Relaxed structures from a DFT study of Ag on Ge's site in GeSi3 (P-4m2)

They can include metastable forms and reference structures, such as a clean host or a free molecule. Learned potentials proposed many of the starting structures, and made any amorphous part.

A periodic cell (AgGe11Si36, charge -3), relaxed in r2SCAN:
48
Lattice="-3.8855 -7.7711 -5.4926 3.8855 -7.7711 5.4926 -7.7711 3.8855 5.4926" pbc="T T T"
Si -5.803 -5.802 -2.751
Si -1.98 -9.763 -2.734
Si -1.975 -5.766 -2.721
Si -1.92 -7.762 -1.458
Si -1.933 -11.705 -1.407
Si -5.817 -7.774 -1.436
Si -5.83 -3.884 -1.379
Si -1.89 -3.848 -1.381
Ge -7.757 -7.767 -0.003
Ge -3.855 -7.756 -0.033
Ge -7.785 -3.859 -0.015
Ge -3.86 -3.865 -0.006
Ge -0.038 -11.685 0.055
Ge 0.018 -3.842 0.066
Si 0.013 -13.62 1.419
Si -3.887 -9.695 1.374
Si -0.012 -9.716 1.359
Si -7.802 -5.812 1.401
Si -3.887 -5.822 1.391
Si -0.008 -5.822 1.371
Si -7.805 -1.935 1.419
Si -3.862 -1.922 1.391
Si 0.01 -1.891 1.407
Si -5.803 -9.743 2.741
Si -1.946 -9.722 2.739
Si 1.901 -9.704 2.731
Si 1.904 -5.882 2.74
Si -5.844 -5.846 2.742
Si -1.947 -5.848 2.746
Si -1.908 -1.979 2.746
Si -5.823 -1.924 2.733
Si -5.841 -11.653 4.086
Si -5.88 -7.794 4.093
Si -1.965 -7.791 4.096
Si 2.016 -7.803 4.066
Si -5.82 -3.885 4.068
Si -1.972 -3.907 4.097
Si -5.834 0.019 4.088
Ge 0.044 -7.789 5.408
Ag -7.752 -11.636 5.493
Ge -3.92 -7.769 5.492
Ge -7.774 -3.876 5.469
Ge -3.9 -3.899 5.523
Ge -0.005 -3.898 5.49
Si 0.021 -5.87 6.863
Si -3.893 -5.846 6.923
Si -3.894 -1.935 6.911
Si -1.898 -5.799 8.231

A periodic cell (AgGe11Si36, charge -1), relaxed in r2SCAN:
48
Lattice="-3.8855 -7.7711 -5.4926 3.8855 -7.7711 5.4926 -7.7711 3.8855 5.4926" pbc="T T T"
Si -1.913 -9.722 -2.701
Si -5.853 -5.815 -2.706
Si -1.932 -5.811 -2.713
Si -1.947 -11.703 -1.417
Si -5.844 -7.763 -1.37
Si -1.919 -7.765 -1.386
Si -5.813 -3.861 -1.375
Si -1.932 -3.837 -1.404
Ge -0.015 -11.789 -0.005
Ge -3.873 -7.761 -0.003
Ge -7.764 -3.878 -0.025
Ge -3.864 -3.871 0.008
Si 0.004 -9.771 1.381
Si -3.886 -9.717 1.378
Si -7.775 -5.816 1.398
Si -3.891 -5.825 1.402
Si -0.014 -5.769 1.371
Si -7.785 -1.943 1.393
Si -3.879 -1.918 1.392
Si -0.022 -13.698 1.527
Si 0.036 -1.84 1.503
Si -5.808 -9.754 2.724
Si -1.942 -9.721 2.728
Si -1.947 -5.818 2.737
Si 1.899 -5.844 2.71
Si -5.834 -1.93 2.737
Si -5.841 -5.843 2.752
Si -1.939 -1.923 2.763
Si 1.924 -7.767 4.044
Si -5.795 -11.689 4.057
Si -5.847 -7.815 4.074
Si -1.963 -7.775 4.074
Si -5.827 -3.884 4.076
Si -1.95 -3.887 4.091
Si -5.822 0.026 4.075
Ge 0.001 -7.786 5.421
Ge -3.906 -7.777 5.474
Ge -7.759 -3.881 5.496
Ge -3.891 -3.894 5.492
Ge 0.003 -3.898 5.48
Ge -3.9 -0.005 5.517
Ge -7.764 0.127 5.482
Si 0.017 -5.863 6.854
Si -3.88 -5.845 6.889
Si -3.896 -1.957 6.904
Si -5.842 -5.815 8.202
Si -1.898 -5.821 8.193
Ag -3.883 -3.87 10.922

A periodic cell (AgGe11Si36, charge -1, atomic moments summing to 1 μB), relaxed in r2SCAN:
48
Lattice="-3.8855 -7.7711 -5.4926 3.8855 -7.7711 5.4926 -7.7711 3.8855 5.4926" pbc="T T T"
Ag -3.878 -7.767 -5.48
Si -1.942 -9.736 -2.699
Si -5.825 -5.808 -2.714
Si -1.933 -5.787 -2.696
Si -1.92 -11.692 -1.394
Si -5.834 -7.766 -1.398
Si -1.921 -7.761 -1.401
Si -5.866 -3.871 -1.373
Si -1.942 -3.848 -1.371
Ge 0.005 -11.727 0.025
Ge -3.872 -7.755 -0.011
Ge -7.849 -3.872 -0.007
Ge -3.901 -3.872 0.021
Ge -0.004 -3.818 0.028
Si -3.873 -9.705 1.373
Si 0.002 -9.744 1.377
Si -7.804 -5.822 1.398
Si -3.892 -5.828 1.407
Si -0.002 -5.804 1.384
Si -7.8 -1.933 1.398
Si -3.872 -1.927 1.408
Si 0.017 -13.616 1.504
Si 0.007 -1.923 1.497
Si -5.82 -9.711 2.692
Si -1.938 -9.724 2.737
Si -5.851 -5.833 2.74
Si -1.939 -5.829 2.745
Si -5.84 -1.928 2.732
Si -1.941 -1.961 2.782
Si -5.864 -11.657 3.99
Si 2.001 -7.788 3.989
Si -5.843 -7.792 4.07
Si -1.914 -7.783 4.075
Si -5.83 -3.882 4.073
Si -1.948 -3.904 4.108
Si -5.851 0.02 4.075
Ge 0.08 -7.786 5.447
Ge -3.878 -7.785 5.457
Ge -7.763 -3.881 5.496
Ge -3.897 -3.899 5.493
Ge 0.014 -3.898 5.493
Ge -3.902 0.013 5.48
Si -3.889 -5.858 6.866
Si 0.034 -5.853 6.872
Si -3.895 -1.934 6.864
Si -5.836 -5.851 8.198
Si -1.923 -5.836 8.185
Si -5.837 -1.943 8.206

A periodic cell (AgGe11Si36, charge +1), relaxed in r2SCAN:
48
Lattice="-3.8855 -7.7711 -5.4926 3.8855 -7.7711 5.4926 -7.7711 3.8855 5.4926" pbc="T T T"
Ag -3.868 -7.755 -5.452
Si -1.918 -9.722 -2.657
Si -5.855 -5.814 -2.673
Si -1.91 -5.794 -2.658
Si -1.914 -11.694 -1.365
Si -5.844 -7.764 -1.354
Si -1.917 -7.759 -1.352
Si -5.908 -3.861 -1.352
Si -1.975 -3.843 -1.337
Ge -3.868 -11.669 0.007
Ge -3.879 -7.75 0.012
Ge -7.924 -3.877 0.023
Ge -3.937 -3.872 0.048
Ge -0.008 -3.773 0.019
Si 0.01 -9.761 1.405
Si -3.864 -9.713 1.379
Si -7.814 -5.829 1.414
Si -3.895 -5.828 1.428
Si -0.002 -5.788 1.409
Si -7.806 -1.924 1.405
Si -3.877 -1.927 1.428
Si 0.007 -13.603 1.596
Si 0.002 -1.921 1.586
Si -5.836 -9.687 2.657
Si -1.935 -9.735 2.741
Si -5.856 -5.83 2.742
Si -5.851 -1.929 2.734
Si -1.933 -5.822 2.754
Si -1.969 -1.949 2.82
Si -5.905 -11.662 3.917
Si 2.034 -7.783 3.931
Si -5.815 -7.796 4.062
Si -1.865 -7.787 4.066
Si -5.835 -3.882 4.073
Si -1.938 -3.911 4.126
Si -5.863 0.021 4.075
Ge -3.841 -7.804 5.436
Ge -7.734 -7.884 5.503
Ge 0.14 -7.785 5.474
Ge -7.746 -3.882 5.513
Ge -3.902 -3.899 5.48
Ge -3.926 0.025 5.481
Si -3.886 -5.872 6.83
Si -3.897 -1.93 6.835
Si 0.044 -5.84 6.881
Si -5.804 -5.889 8.183
Si -1.943 -5.87 8.151
Si -5.81 -1.902 8.19

A periodic cell (AgGe11Si36, charge +1, atomic moments summing to 0.9 μB), relaxed in r2SCAN:
48
Lattice="-3.8855 -7.7711 -5.4926 3.8855 -7.7711 5.4926 -7.7711 3.8855 5.4926" pbc="T T T"
Si -1.93 -9.715 -2.729
Si -5.846 -5.831 -2.726
Si -1.95 -11.678 -1.397
Si -5.835 -7.771 -1.382
Si -1.939 -7.771 -1.392
Si -5.826 -3.873 -1.387
Si -1.954 -3.867 -1.397
Ge -3.882 -7.761 -0.002
Ge -7.773 -3.887 0.011
Ge -3.884 -3.882 0.009
Si -3.879 -9.712 1.387
Si -0.003 -9.728 1.408
Si -7.774 -5.834 1.405
Si -3.888 -5.828 1.402
Si -0.006 -5.813 1.403
Si -7.769 -1.933 1.397
Si -3.886 -1.937 1.399
Si -0.006 -13.576 1.491
Si 0 -1.97 1.484
Si -5.826 -9.706 2.719
Si -1.945 -9.722 2.742
Si -5.832 -5.831 2.742
Si -1.945 -5.822 2.74
Si -5.83 -1.941 2.737
Si -9.694 -1.943 2.757
Si -1.96 -1.936 2.76
Si -5.768 -11.66 4.03
Si 1.889 -7.771 4.032
Si -5.818 -7.781 4.076
Si -1.944 -7.773 4.076
Si -5.827 -3.886 4.075
Si -1.946 -3.896 4.094
Si -5.819 0.004 4.075
Ge -7.765 -7.817 5.463
Ge -3.881 -7.778 5.478
Ge -0.001 -7.776 5.482
Ge -7.76 -3.884 5.479
Ge -3.891 -3.89 5.482
Ge -0.004 -3.883 5.487
Ge -7.766 0.046 5.455
Ge -3.896 0.001 5.499
Si -3.882 -5.836 6.874
Si 0.008 -5.826 6.881
Si -3.886 -1.951 6.88
Si -5.819 -5.851 8.208
Si -1.939 -5.841 8.207
Si -5.829 -1.923 8.209
Ag -3.881 -3.883 10.966

A periodic cell (AgGe11Si36, charge -2, atomic moments summing to 0.5 μB), relaxed in r2SCAN:
48
Lattice="-3.8855 -7.7711 -5.4926 3.8855 -7.7711 5.4926 -7.7711 3.8855 5.4926" pbc="T T T"
Si -1.947 -9.735 -2.721
Si -5.823 -5.812 -2.729
Si -1.941 -5.791 -2.719
Si -1.939 -11.696 -1.415
Si -5.833 -7.767 -1.399
Si -1.922 -7.762 -1.416
Si -5.816 -3.873 -1.381
Si -1.913 -3.845 -1.398
Ge -0.021 -11.74 0.019
Ge -7.772 -7.773 0.015
Ge -3.867 -7.758 -0.015
Ge -7.768 -3.869 -0.026
Ge -3.861 -3.872 0.001
Ge 0.011 -3.808 0.02
Si -0.003 -9.752 1.369
Si -3.883 -9.707 1.372
Si -7.786 -5.812 1.396
Si -3.887 -5.824 1.397
Si -0.007 -5.796 1.372
Si -7.787 -1.941 1.399
Si -3.875 -1.924 1.392
Si 0.008 -13.66 1.473
Si 0.009 -1.882 1.463
Si -5.8 -9.742 2.727
Si -1.943 -9.721 2.733
Si 1.913 -9.7 2.722
Si 1.905 -5.86 2.729
Si -5.842 -5.837 2.747
Si -1.945 -5.831 2.744
Si -5.829 -1.925 2.738
Si -1.934 -1.952 2.764
Si -5.81 -11.659 4.066
Si -5.858 -7.799 4.079
Si -1.967 -7.782 4.084
Si 1.946 -7.786 4.057
Si -5.829 -3.88 4.077
Si -1.961 -3.896 4.097
Si -5.824 0.026 4.082
Ge 0.009 -7.787 5.426
Ge -3.913 -7.771 5.484
Ge -7.769 -3.883 5.49
Ge -3.897 -3.899 5.506
Ge 0.001 -3.899 5.484
Si 0.019 -5.863 6.863
Si -3.888 -5.844 6.906
Si -3.893 -1.95 6.906
Si -1.9 -5.805 8.215
Ag -3.881 -3.882 10.944

A periodic cell (AgGe11Si36, atomic moments summing to 0.5 μB), relaxed in r2SCAN:
48
Lattice="-3.8855 -7.7711 -5.4926 3.8855 -7.7711 5.4926 -7.7711 3.8855 5.4926" pbc="T T T"
Si -1.918 -9.723 -2.684
Si -5.848 -5.817 -2.698
Si -1.912 -5.802 -2.688
Si -1.932 -11.702 -1.398
Si -5.845 -7.764 -1.368
Si -1.919 -7.763 -1.374
Si -5.859 -3.864 -1.369
Si -1.954 -3.838 -1.376
Ge -3.877 -7.755 -0.002
Ge -7.839 -3.878 -0.007
Ge -3.902 -3.872 0.023
Si 0.003 -9.769 1.384
Si -3.872 -9.712 1.374
Si -7.796 -5.821 1.403
Si -3.893 -5.827 1.411
Si -0.009 -5.779 1.384
Si -7.79 -1.933 1.392
Si -3.877 -1.923 1.406
Si 0.013 -1.885 1.543
Si 0.006 -13.65 1.558
Si -5.82 -9.715 2.683
Si -1.937 -9.729 2.732
Si -5.849 -5.834 2.742
Si -1.941 -5.822 2.74
Si -5.841 -1.931 2.733
Si -1.957 -1.94 2.791
Si -5.844 -11.667 3.983
Si 1.969 -7.779 3.976
Si -5.831 -7.803 4.063
Si -1.914 -7.781 4.067
Si -5.83 -3.884 4.072
Si -1.942 -3.903 4.106
Si -5.84 0.024 4.069
Ge -3.874 -7.789 5.449
Ge 0.066 -7.787 5.443
Ag -7.773 -11.644 5.481
Ge -7.761 -7.895 5.488
Ge -7.754 -3.882 5.498
Ge -3.894 -3.896 5.483
Ge 0.013 -3.897 5.488
Ge -3.913 0.012 5.495
Ge -7.771 0.119 5.489
Si -3.883 -5.858 6.856
Si 0.031 -5.852 6.864
Si -3.895 -1.942 6.864
Si -5.829 -5.854 8.182
Si -1.922 -5.843 8.17
Si -5.842 -1.932 8.187

A periodic cell (AgGe23Si72, charge -1), relaxed in r2SCAN:
96
Lattice="7.7711 0 -10.9852 3.8855 11.6566 -5.4926 7.7711 3.8855 10.9852" pbc="T T T"
Si 9.779 9.726 -13.748
Si 9.727 7.764 -12.412
Si 13.611 11.644 -12.376
Si 9.709 11.653 -12.379
Ge 11.656 7.758 -10.982
Ge 7.768 11.648 -10.981
Ge 11.659 11.652 -10.983
Si 7.761 5.805 -9.593
Si 11.647 5.81 -9.584
Si 7.794 9.675 -9.632
Si 11.659 9.707 -9.582
Si 15.562 13.607 -9.57
Si 7.652 1.898 -9.505
Si 9.656 1.914 -8.252
Si 9.705 9.712 -8.254
Si 5.778 1.98 -8.163
Si 5.825 5.819 -8.235
Si 9.701 5.806 -8.245
Si 13.607 9.719 -8.243
Si 5.786 11.522 -6.958
Si 5.796 3.909 -6.85
Si 9.702 3.857 -6.904
Si 5.827 7.761 -6.903
Si 9.689 7.769 -6.925
Si 13.598 7.774 -6.905
Si 9.7 11.643 -6.888
Si 13.614 11.66 -6.893
Ge 3.867 3.899 -5.458
Ge 7.766 3.879 -5.485
Ge 11.645 3.884 -5.498
Ge 3.91 7.826 -5.462
Ge 7.765 7.763 -5.493
Ge 11.63 7.791 -5.537
Ge 7.716 11.622 -5.524
Ge 11.661 11.66 -5.499
Ge 15.564 11.671 -5.491
Si 3.864 1.933 -4.076
Si 7.768 1.935 -4.078
Si 3.879 5.848 -4.077
Si 7.763 5.822 -4.081
Si 11.618 5.861 -4.143
Si 7.777 9.703 -4.085
Si 11.663 9.713 -4.102
Si 15.556 9.718 -4.096
Si 11.658 13.6 -4.093
Si 15.593 13.626 -4.103
Si 4.021 9.751 -4.019
Si 13.548 5.888 -2.831
Si 9.722 9.707 -2.756
Si 13.609 9.719 -2.76
Si 9.69 13.588 -2.768
Si 13.626 13.614 -2.769
Si 5.815 1.93 -2.738
Si 9.722 1.949 -2.743
Si 1.946 5.804 -2.734
Si 5.824 5.823 -2.731
Si 9.711 5.83 -2.749
Si 5.887 9.658 -2.668
Si 13.633 4.017 -1.483
Si 1.913 3.837 -1.395
Si 5.818 3.873 -1.397
Si 9.728 3.891 -1.395
Si 9.722 7.77 -1.4
Si 13.603 7.778 -1.415
Si 9.715 11.651 -1.415
Si 13.61 11.665 -1.426
Si 5.868 7.733 -1.341
Ge 3.866 3.863 -0.003
Ge 7.772 3.887 -0.003
Ge 11.713 3.908 -0.034
Ag 15.529 3.884 0
Ge 15.518 7.706 0.03
Ge 7.807 7.757 0.045
Ge 11.666 7.77 -0.001
Ge 15.56 11.624 -0.034
Ge 7.781 11.668 0.008
Ge 11.663 11.661 -0.018
Si 3.84 1.908 1.388
Si 7.783 5.812 1.428
Si 11.66 5.828 1.406
Si 7.791 9.725 1.416
Si 11.662 9.72 1.395
Si 11.662 13.595 1.39
Si 5.822 5.823 2.744
Si 13.641 13.541 2.676
Si 9.726 5.832 2.757
Si 9.734 9.752 2.762
Si 9.735 13.669 2.76
Si 5.817 3.874 4.078
Si 9.718 3.886 4.088
Si 9.721 7.791 4.088
Si 9.743 11.711 4.1
Ge 7.765 3.882 5.48
Ge 7.774 7.774 5.483
Si 7.766 5.83 6.882
Si 9.689 5.761 8.259

A periodic cell (AgGe23Si72, charge +1), relaxed in r2SCAN:
96
Lattice="7.7711 0 -10.9852 3.8855 11.6566 -5.4926 7.7711 3.8855 10.9852" pbc="T T T"
Si 9.689 9.713 -13.683
Si 9.71 7.747 -12.365
Si 13.604 11.653 -12.351
Si 9.7 11.657 -12.348
Ag 7.77 0.052 -10.975
Ge 7.773 3.799 -10.967
Ge 11.65 7.771 -10.968
Ge 11.653 11.658 -10.962
Si 7.768 5.782 -9.562
Si 11.657 5.821 -9.577
Si 7.774 9.682 -9.604
Si 11.646 9.715 -9.568
Si 15.532 13.588 -9.604
Si 7.767 1.921 -9.411
Si 5.797 1.957 -8.169
Si 9.737 1.955 -8.171
Si 9.715 5.819 -8.233
Si 9.692 9.713 -8.234
Si 13.597 9.719 -8.243
Si 13.613 13.595 -8.229
Si 5.775 11.638 -7.047
Si 5.828 3.911 -6.86
Si 9.718 3.904 -6.857
Si 5.825 7.776 -6.893
Si 9.696 7.769 -6.9
Si 13.596 7.773 -6.915
Si 9.656 11.656 -6.891
Si 13.578 11.651 -6.891
Ge 7.771 3.889 -5.464
Ge 11.672 3.889 -5.485
Ge 7.763 7.766 -5.487
Ge 11.652 7.774 -5.517
Ge 11.622 11.649 -5.489
Ge 7.656 11.652 -5.498
Ge 15.535 11.651 -5.498
Si 7.771 1.943 -4.066
Si 3.896 1.964 -4.103
Si 7.771 5.832 -4.071
Si 11.645 5.84 -4.111
Si 3.881 5.877 -4.075
Si 7.745 9.711 -4.093
Si 11.654 9.699 -4.096
Si 15.549 9.703 -4.103
Si 11.653 13.595 -4.095
Si 15.562 13.594 -4.1
Si 3.881 9.75 -3.965
Si 13.611 5.853 -2.806
Si 9.705 9.708 -2.766
Si 13.61 9.693 -2.761
Si 9.699 13.588 -2.766
Si 13.609 13.594 -2.768
Si 5.818 1.947 -2.733
Si 5.826 5.844 -2.734
Si 9.727 5.832 -2.741
Si 5.842 9.711 -2.696
Si 17.479 9.71 -2.741
Si 13.652 3.873 -1.558
Si 1.944 3.868 -1.395
Si 5.845 3.892 -1.397
Si 9.769 3.887 -1.407
Si 13.612 7.75 -1.404
Si 5.834 7.76 -1.36
Si 9.719 7.776 -1.405
Si 9.707 11.645 -1.426
Si 13.61 11.641 -1.433
Ge 3.894 3.884 0
Ge 7.809 3.884 0
Ge 11.77 3.878 -0.012
Ge 7.792 7.765 0.018
Ge 11.667 7.767 -0.007
Ge 7.784 11.64 0.004
Ge 11.662 11.629 -0.045
Ge 15.53 11.607 -0.006
Ge 15.523 15.536 0.015
Si 11.657 13.569 1.342
Si 3.855 1.939 1.397
Si 7.786 5.818 1.409
Si 11.688 5.824 1.39
Si 7.78 9.708 1.413
Si 11.659 9.711 1.391
Si 5.833 5.825 2.739
Si 9.74 5.814 2.734
Si 9.728 9.716 2.747
Si 9.721 13.567 2.686
Si 13.59 13.558 2.688
Si 13.587 9.71 2.752
Si 5.822 3.876 4.068
Si 9.717 3.874 4.076
Si 9.73 7.767 4.07
Si 9.712 11.664 4.086
Ge 7.768 3.877 5.465
Ge 7.776 7.782 5.453
Ge 11.65 7.813 5.499
Ge 11.65 11.749 5.496
Si 7.776 5.839 6.84
Si 9.706 5.852 8.189

A periodic cell (AgGe23Si72, atomic moments summing to 0.5 μB), relaxed in r2SCAN:
96
Lattice="7.7711 0 -10.9852 3.8855 11.6566 -5.4926 7.7711 3.8855 10.9852" pbc="T T T"
Si 9.722 9.715 -13.704
Si 9.72 7.752 -12.384
Si 13.61 11.649 -12.36
Si 9.705 11.656 -12.36
Ge 7.762 3.797 -10.968
Ge 11.657 7.762 -10.973
Ge 11.658 11.654 -10.971
Si 7.764 5.788 -9.586
Si 11.651 5.812 -9.58
Si 7.786 9.682 -9.613
Si 11.657 9.708 -9.575
Si 15.546 13.6 -9.586
Si 7.718 1.907 -9.451
Si 9.707 1.934 -8.207
Si 5.79 1.964 -8.169
Si 5.826 5.821 -8.234
Si 9.705 5.814 -8.24
Si 9.705 9.709 -8.243
Si 13.605 9.716 -8.24
Si 13.61 13.602 -8.233
Si 5.794 11.593 -7.01
Si 5.814 3.909 -6.858
Si 9.714 3.884 -6.879
Si 5.825 7.77 -6.898
Si 9.7 7.767 -6.909
Si 13.6 7.77 -6.907
Si 9.682 11.647 -6.892
Si 13.6 11.656 -6.895
Ge 3.878 3.918 -5.47
Ge 7.771 3.885 -5.476
Ge 11.662 3.888 -5.49
Ge 7.767 7.765 -5.493
Ge 11.646 7.783 -5.521
Ge 3.894 7.853 -5.474
Ge 7.696 11.64 -5.513
Ge 11.645 11.655 -5.498
Ge 15.55 11.662 -5.494
Si 7.771 1.939 -4.076
Si 3.887 1.955 -4.092
Si 7.774 5.828 -4.078
Si 11.64 5.849 -4.122
Si 3.884 5.872 -4.072
Si 7.761 9.708 -4.091
Si 11.657 9.709 -4.099
Si 15.551 9.711 -4.1
Si 11.659 13.596 -4.096
Si 15.573 13.609 -4.1
Si 3.935 9.755 -3.975
Si 13.586 5.865 -2.809
Si 9.712 9.709 -2.759
Si 13.607 9.708 -2.759
Si 9.702 13.59 -2.764
Si 13.617 13.603 -2.762
Si 5.822 1.938 -2.737
Si 1.94 5.813 -2.738
Si 5.832 5.832 -2.732
Si 9.723 5.83 -2.744
Si 5.865 9.689 -2.684
Si 13.638 3.936 -1.511
Si 1.934 3.851 -1.4
Si 5.832 3.88 -1.398
Si 9.748 3.888 -1.399
Si 5.851 7.748 -1.356
Si 9.718 7.772 -1.403
Si 13.604 7.766 -1.41
Si 9.713 11.649 -1.419
Si 13.611 11.651 -1.425
Ag 0.015 0.023 0.003
Ge 3.881 3.872 -0.001
Ge 7.79 3.886 -0.002
Ge 11.736 3.894 -0.021
Ge 7.797 7.765 0.03
Ge 11.664 7.766 -0.003
Ge 11.662 11.646 -0.029
Ge 15.548 11.615 -0.015
Ge 7.786 11.655 0.009
Ge 15.532 15.537 0.011
Si 3.856 1.923 1.394
Si 7.783 5.816 1.415
Si 11.67 5.824 1.402
Si 7.787 9.718 1.416
Si 11.665 9.713 1.392
Si 11.661 13.583 1.367
Si 5.828 5.824 2.741
Si 9.728 5.83 2.746
Si 9.73 13.614 2.722
Si 13.618 13.551 2.683
Si 9.734 9.736 2.752
Si 5.822 3.877 4.075
Si 9.721 3.884 4.08
Si 9.729 7.784 4.081
Si 9.728 11.687 4.093
Ge 7.771 3.879 5.471
Ge 7.779 7.778 5.47
Si 7.771 5.833 6.859
Si 9.705 5.81 8.214

A periodic cell (AgGe11Si36, net moment 1 μB), relaxed in HSE06:
48
Lattice="-3.8855 -7.7711 -5.4926 3.8855 -7.7711 5.4926 -7.7711 3.8855 5.4926" pbc="T T T"
Si -1.904 -9.725 -2.678
Si -5.861 -5.815 -2.692
Si -1.903 -5.796 -2.683
Si -1.939 -11.709 -1.396
Si -5.838 -7.764 -1.368
Si -1.915 -7.76 -1.377
Si -5.859 -3.861 -1.363
Si -1.948 -3.832 -1.373
Ge -3.87 -7.75 -0.003
Ge -7.846 -3.874 -0.012
Ge -3.897 -3.873 0.019
Si -0.002 -9.786 1.374
Si -3.867 -9.705 1.37
Si -7.791 -5.819 1.394
Si -3.892 -5.824 1.409
Si -0.014 -5.765 1.371
Si -7.787 -1.933 1.389
Si -3.879 -1.925 1.401
Si 0.005 -13.658 1.583
Si 0.015 -1.873 1.571
Si -5.815 -9.711 2.682
Si -1.935 -9.727 2.734
Si -5.848 -5.837 2.743
Si -1.94 -5.823 2.739
Si -5.839 -1.929 2.733
Si -1.967 -1.944 2.798
Si -5.842 -11.667 3.969
Si 1.966 -7.781 3.96
Si -5.832 -7.804 4.068
Si -1.914 -7.781 4.072
Si -5.835 -3.884 4.071
Si -1.951 -3.908 4.111
Si -5.835 0.026 4.072
Ge 0.072 -7.793 5.436
Ge -7.766 -7.92 5.486
Ge -3.875 -7.787 5.451
Ge -7.755 -3.885 5.505
Ge -3.903 -3.897 5.487
Ge 0.006 -3.894 5.491
Ge -3.906 0.008 5.496
Ge -7.766 0.147 5.491
Si -3.883 -5.858 6.857
Si 0.031 -5.859 6.853
Si -3.895 -1.945 6.868
Si -5.835 -5.857 8.174
Si -1.919 -5.846 8.166
Si -5.851 -1.932 8.18
Ag -3.891 -3.873 10.97

A periodic cell (AgGe11Si36, charge -2, net moment 1 μB), relaxed in HSE06:
48
Lattice="-3.8855 -7.7711 -5.4926 3.8855 -7.7711 5.4926 -7.7711 3.8855 5.4926" pbc="T T T"
Si -1.942 -9.742 -2.713
Si -5.827 -5.804 -2.725
Si -1.941 -5.78 -2.711
Si -1.941 -11.707 -1.413
Si -5.831 -7.766 -1.404
Si -1.919 -7.759 -1.423
Si -5.812 -3.869 -1.373
Si -1.903 -3.833 -1.393
Ge -0.029 -11.757 0.022
Ge -7.77 -7.775 0.012
Ge -3.863 -7.754 -0.023
Ge -0.002 -7.772 0.002
Ge -7.768 -3.867 -0.026
Ge -3.852 -3.869 0.001
Ge 0.017 -3.791 0.024
Si -0.006 -9.762 1.359
Si -3.875 -9.698 1.367
Si -7.788 -5.812 1.393
Si -3.891 -5.823 1.394
Si -0.01 -5.788 1.359
Si -7.791 -1.94 1.4
Si -3.872 -1.922 1.393
Si 0.007 -13.667 1.486
Si 0.012 -1.875 1.478
Si -5.792 -9.739 2.723
Si -1.939 -9.719 2.735
Si 1.906 -9.7 2.714
Si 1.897 -5.864 2.722
Si -5.845 -5.84 2.748
Si -1.945 -5.832 2.739
Si -5.829 -1.926 2.738
Si -1.934 -1.961 2.77
Si 1.942 -7.788 4.047
Si -5.804 -11.656 4.06
Si -5.867 -7.802 4.084
Si -1.973 -7.78 4.088
Si -5.831 -3.882 4.08
Si -1.965 -3.903 4.106
Si -5.822 0.03 4.079
Ge 0.009 -7.793 5.416
Ge -3.921 -7.772 5.485
Ge -3.901 -3.9 5.514
Ge 0.001 -3.899 5.489
Si 0.022 -5.873 6.854
Si -3.887 -5.846 6.909
Si -3.892 -1.948 6.91
Si -1.893 -5.801 8.21
Ag -3.881 -3.882 10.939

A periodic cell (AgGe11Si36, charge -1, net moment 2 μB), relaxed in HSE06:
48
Lattice="-3.8855 -7.7711 -5.4926 3.8855 -7.7711 5.4926 -7.7711 3.8855 5.4926" pbc="T T T"
Ag -3.881 -7.766 -5.48
Si -1.934 -9.743 -2.693
Si -5.833 -5.802 -2.709
Si -1.931 -5.778 -2.69
Si -1.923 -11.701 -1.387
Si -5.83 -7.765 -1.397
Si -1.92 -7.76 -1.408
Si -5.873 -3.869 -1.363
Si -1.928 -3.84 -1.364
Ge 0.004 -11.743 0.025
Ge -3.867 -7.753 -0.013
Ge 0.004 -7.772 0.005
Ge -7.862 -3.867 -0.008
Ge -3.896 -3.871 0.011
Ge 0.009 -3.799 0.034
Si -0.004 -9.756 1.368
Si -3.866 -9.701 1.37
Si -7.802 -5.819 1.394
Si -3.888 -5.823 1.401
Si -0.01 -5.797 1.369
Si -7.8 -1.932 1.401
Si -3.868 -1.928 1.401
Si 0.014 -13.619 1.52
Si 0.009 -1.916 1.517
Si -5.813 -9.706 2.69
Si -1.935 -9.725 2.742
Si -5.847 -5.835 2.736
Si -1.937 -5.832 2.746
Si -5.835 -1.926 2.729
Si -1.947 -1.965 2.79
Si -5.867 -11.657 3.977
Si 2.003 -7.786 3.972
Si -5.842 -7.791 4.074
Si -1.912 -7.783 4.083
Si -5.838 -3.882 4.069
Si -1.963 -3.908 4.114
Si -5.842 0.021 4.076
Ge 0.091 -7.79 5.437
Ge -3.879 -7.785 5.461
Ge -3.911 -3.903 5.499
Ge 0.005 -3.897 5.492
Ge -3.896 0.009 5.485
Si -3.891 -5.859 6.872
Si 0.037 -5.859 6.861
Si -3.895 -1.939 6.87
Si -5.845 -5.853 8.192
Si -1.918 -5.838 8.18
Si -5.848 -1.94 8.196

A periodic cell (AgGe11Si36, charge +1, net moment 2 μB), relaxed in HSE06:
48
Lattice="-3.8855 -7.7711 -5.4926 3.8855 -7.7711 5.4926 -7.7711 3.8855 5.4926" pbc="T T T"
Si -5.859 -5.83 -2.722
Si -1.96 -11.682 -1.4
Si -5.828 -7.771 -1.385
Si -1.939 -7.77 -1.389
Si -5.82 -3.869 -1.389
Si -1.956 -3.862 -1.399
Ge -3.88 -7.758 0
Ge -7.762 -3.886 0.013
Ge -3.883 -3.884 0.009
Si -3.875 -9.706 1.386
Si -0.001 -9.741 1.401
Si -7.77 -5.835 1.4
Si -3.889 -5.827 1.402
Si -0.007 -5.802 1.395
Si -7.767 -1.932 1.394
Si -3.89 -1.942 1.398
Si -0.008 -13.575 1.512
Si -0.001 -1.972 1.506
Si -5.822 -9.702 2.717
Si -1.941 -9.719 2.74
Si -5.832 -5.83 2.745
Si -1.944 -5.821 2.738
Si -5.832 -1.945 2.741
Si -9.691 -5.828 2.769
Si -9.687 -1.943 2.763
Si -1.969 -1.94 2.768
Si -5.745 -11.657 4.021
Si 1.868 -7.771 4.021
Si -5.822 -7.781 4.076
Si -1.948 -7.771 4.075
Si -5.825 -3.888 4.081
Si -1.946 -3.901 4.1
Si -5.813 0.003 4.073
Ge -7.765 0.064 5.447
Ge -7.773 -7.836 5.457
Ge -3.886 -7.777 5.477
Ge -0.009 -7.782 5.485
Ge -7.761 -3.884 5.483
Ge -3.891 -3.888 5.488
Ge -0.006 -3.881 5.495
Ge -3.889 0.001 5.495
Si -3.88 -5.837 6.872
Si 0.003 -5.831 6.875
Si -3.884 -1.948 6.879
Si -5.818 -5.851 8.203
Si -1.94 -5.841 8.209
Si -5.83 -1.924 8.204
Ag -3.881 -3.884 10.957
